Relaxed crystal structures

Pd5Te2 (C2/c), relaxed in r2SCAN:
{"group": "C2/c", "cell": {"a": 13.763, "b": 6.269, "c": 5.93, "beta": 89.48}, "sites": [["Pd", "4e", 0, 0.1721, 0.25], ["Pd", "8f", 0.098, 0.4551, 0.9318], ["Pd", "8f", 0.2133, 0.201, 0.2231], ["Te", "8f", 0.1183, 0.1647, 0.6211]]}

Th5Pd2 (C2/c), relaxed in r2SCAN:
{"group": "C2/c", "cell": {"a": 17.273, "b": 6.462, "c": 7.25, "beta": 96.3}, "sites": [["Th", "4e", 0, 0.1176, 0.25], ["Th", "8f", 0.0959, 0.4049, 0.919], ["Th", "8f", 0.2196, 0.123, 0.3012], ["Pd", "8f", 0.1056, 0.155, 0.5818]]}

La5Au2 (C2/c), relaxed in r2SCAN:
{"group": "C2/c", "cell": {"a": 17.91, "b": 7.053, "c": 7.352, "beta": 95.74}, "sites": [["La", "4e", 0, 0.0633, 0.25], ["La", "8f", 0.0909, 0.3883, 0.9485], ["La", "8f", 0.2227, 0.0617, 0.3075], ["Au", "8f", 0.112, 0.1985, 0.5716]]}

La5Pt2 (C2/c), relaxed in r2SCAN:
{"group": "C2/c", "cell": {"a": 17.661, "b": 6.856, "c": 7.366, "beta": 96.71}, "sites": [["La", "4e", 0, 0.0719, 0.25], ["La", "8f", 0.0934, 0.3966, 0.9239], ["La", "8f", 0.2172, 0.0666, 0.3234], ["Pt", "8f", 0.1098, 0.1953, 0.5808]]}

La5Hg2 (C2/c), relaxed in r2SCAN:
{"group": "C2/c", "cell": {"a": 16.861, "b": 8.029, "c": 6.762, "beta": 93.48}, "sites": [["La", "4e", 0, -0.0496, 0.25], ["La", "8f", 0.0776, 0.3554, 1.0098], ["La", "8f", 0.232, 0.0751, 0.2184], ["Hg", "8f", 0.1199, 0.2595, 0.5031]]}

La5Ag2 (C2/c), no spin, relaxed in r2SCAN:
{"group": "C2/c", "cell": {"a": 17.918, "b": 7.203, "c": 7.205, "beta": 94.36}, "sites": [["La", "4e", 0, 0.0423, 0.25], ["La", "8f", 0.0887, 0.378, 0.9759], ["La", "8f", 0.2258, 0.0574, 0.2943], ["Ag", "8f", 0.1126, 0.2124, 0.5566]]}

La5Zn2 (C2/c), no spin, relaxed in r2SCAN:
{"group": "C2/c", "cell": {"a": 16.183, "b": 7.926, "c": 6.688, "beta": 91.4}, "sites": [["La", "4e", 0, -0.0536, 0.25], ["La", "8f", 0.0775, 0.3556, 1.0118], ["La", "8f", 0.2313, 0.0734, 0.2279], ["Zn", "8f", 0.1192, 0.2646, 0.5054]]}
